Relaxed point defects in DyNbO4 (I41/a)

Each is one defect in a periodic cell, named by the atoms that it adds and removes. Nearby atoms may have rearranged, and its site needn't be the most stable one. Unless it was free, the lattice is the bulk crystal's, which may come from another functional.

Nb in place of one Dy atom (Dy23Nb25O96, charge +2), relaxed in r2SCAN:
144
Lattice="7.7867 7.7867 5.4826 7.7867 -7.7867 -5.4826 -5.1911 5.1911 -10.9652" pbc="T T T"
Nb 2.588 -1.298 -15.076
O 4.154 -0.245 -14.282
O 3.408 -2.487 -13.324
O 1.787 -0.107 -13.33
Dy 5.181 -1.345 -12.333
Nb 2.589 1.27 -12.276
O 3.948 0.329 -11.363
O 6.467 2.21 -11.36
O 1.268 2.25 -11.333
O 3.869 -2.277 -10.604
O 6.497 -0.38 -10.603
O 1.342 -0.315 -10.62
O -1.311 2.936 -10.571
O 3.859 2.907 -10.619
O 9.056 3.039 -10.566
O 1.27 4.842 -10.588
O 6.513 4.824 -10.623
O -4.137 4.939 -10.393
Dy 5.216 -3.889 -9.579
Nb 2.601 -1.296 -9.582
Nb 7.8 -1.292 -9.578
Dy 0.012 1.308 -9.576
Dy 5.208 1.273 -9.6
Nb -2.643 3.898 -9.632
Nb 2.602 3.911 -9.604
Dy -0.027 6.481 -9.606
Dy 5.222 6.497 -9.6
Nb 7.769 3.928 -9.54
O 8.82 5.428 -8.793
O 6.874 -2.614 -8.587
O 3.555 0.008 -8.604
O 8.737 0.047 -8.605
O 1.666 2.622 -8.582
O 6.845 2.566 -8.605
O -1.706 5.158 -8.606
O 3.583 5.197 -8.598
O 1.599 7.812 -8.592
O 6.912 7.794 -8.613
O 0.969 -0.015 -7.866
O 9.381 2.724 -7.874
O 6.274 5.135 -7.912
O 0.923 5.223 -7.856
O -1.08 7.806 -7.929
O 4.269 7.813 -7.854
O 6.167 -5.138 -7.82
O 4.253 -2.588 -7.844
O 6.154 -0.046 -7.835
O -0.914 2.568 -7.829
O 4.273 2.594 -7.849
Dy 7.838 -3.904 -6.86
Dy 2.611 1.299 -6.851
Nb 5.225 3.896 -6.872
Dy 2.59 6.515 -6.867
Dy 7.815 6.52 -6.853
Nb -0.042 9.075 -6.91
Nb 5.203 -1.323 -6.809
Dy 7.794 1.283 -6.845
Nb 0.021 3.886 -6.848
Nb 10.4 3.907 -6.801
Nb 5.159 9.113 -6.794
O 9.057 -0.402 -5.862
O -1.299 4.824 -5.863
O 9.046 4.845 -5.871
O 3.938 4.879 -5.879
O 1.287 8.202 -5.886
O 6.506 8.15 -5.867
O 6.446 -2.389 -5.792
O 3.888 -0.365 -5.843
O 6.492 2.927 -5.849
O 1.327 2.957 -5.837
O 11.722 2.953 -5.841
O 3.912 10.186 -5.788
O 3.908 7.538 -5.158
O 3.881 -2.953 -5.091
O 9.117 -3.018 -5.106
O 1.299 0.335 -5.114
O 6.476 0.283 -5.122
O 11.663 0.349 -5.118
O -1.273 2.249 -5.091
O 3.902 2.247 -5.115
O 9.133 2.244 -5.127
O 1.328 5.583 -5.115
O 6.51 5.557 -5.134
O 6.734 -4.926 -4.908
Nb 5.225 -3.901 -4.152
Nb 5.198 6.525 -4.166
Nb 10.385 -3.95 -4.086
Dy 2.576 -1.316 -4.097
Dy 7.79 -1.346 -4.109
Nb 0.019 1.294 -4.104
Nb 5.193 1.283 -4.124
Nb 10.388 1.279 -4.078
Dy 2.62 3.919 -4.129
Dy 7.791 3.89 -4.116
Dy 2.571 9.137 -4.111
O 6.115 -2.641 -3.075
O 11.33 -2.614 -3.137
O 9.424 -0.054 -3.123
O 4.21 0.034 -3.079
O 1.007 2.568 -3.089
O 6.157 2.566 -3.121
O 11.384 2.55 -3.066
O 4.258 5.242 -3.144
O 9.451 5.173 -3.112
O 6.137 7.795 -3.127
O 4.235 10.443 -3.068
O 8.775 -2.739 -2.408
O 6.845 -0.051 -2.365
O 1.618 -0.035 -2.356
O 12.006 -0.027 -2.377
O 3.555 2.637 -2.376
O 8.762 2.557 -2.388
O 1.664 5.203 -2.381
O 6.866 5.176 -2.372
O 3.529 7.857 -2.386
O 3.496 -2.588 -2.335
Dy 5.163 -1.304 -1.361
Dy 10.377 -1.331 -1.378
Nb 2.579 1.314 -1.433
Nb 7.785 1.274 -1.38
Nb 12.991 1.295 -1.435
Dy 5.207 3.912 -1.391
Dy 10.391 3.883 -1.368
Nb 2.619 6.518 -1.396
Nb 7.8 6.482 -1.369
Dy 5.21 9.088 -1.363
O 9.09 0.33 -0.368
O 14.372 0.5 -0.38
O 1.201 2.113 -0.382
O 6.483 2.229 -0.381
O 9.083 5.515 -0.357
O 3.925 5.57 -0.412
O 6.496 7.431 -0.373
O 3.754 0.3 -0.339
O 11.813 2.288 -0.332
O 3.857 2.941 0.323
O 9.113 2.922 0.369
O 6.478 4.823 0.376
Dy 5.184 6.486 1.349
Nb 7.795 3.881 1.352
O 8.686 5.189 2.384
O 6.789 7.831 2.394
O 6.091 5.24 3.138
Dy 7.731 6.52 4.114
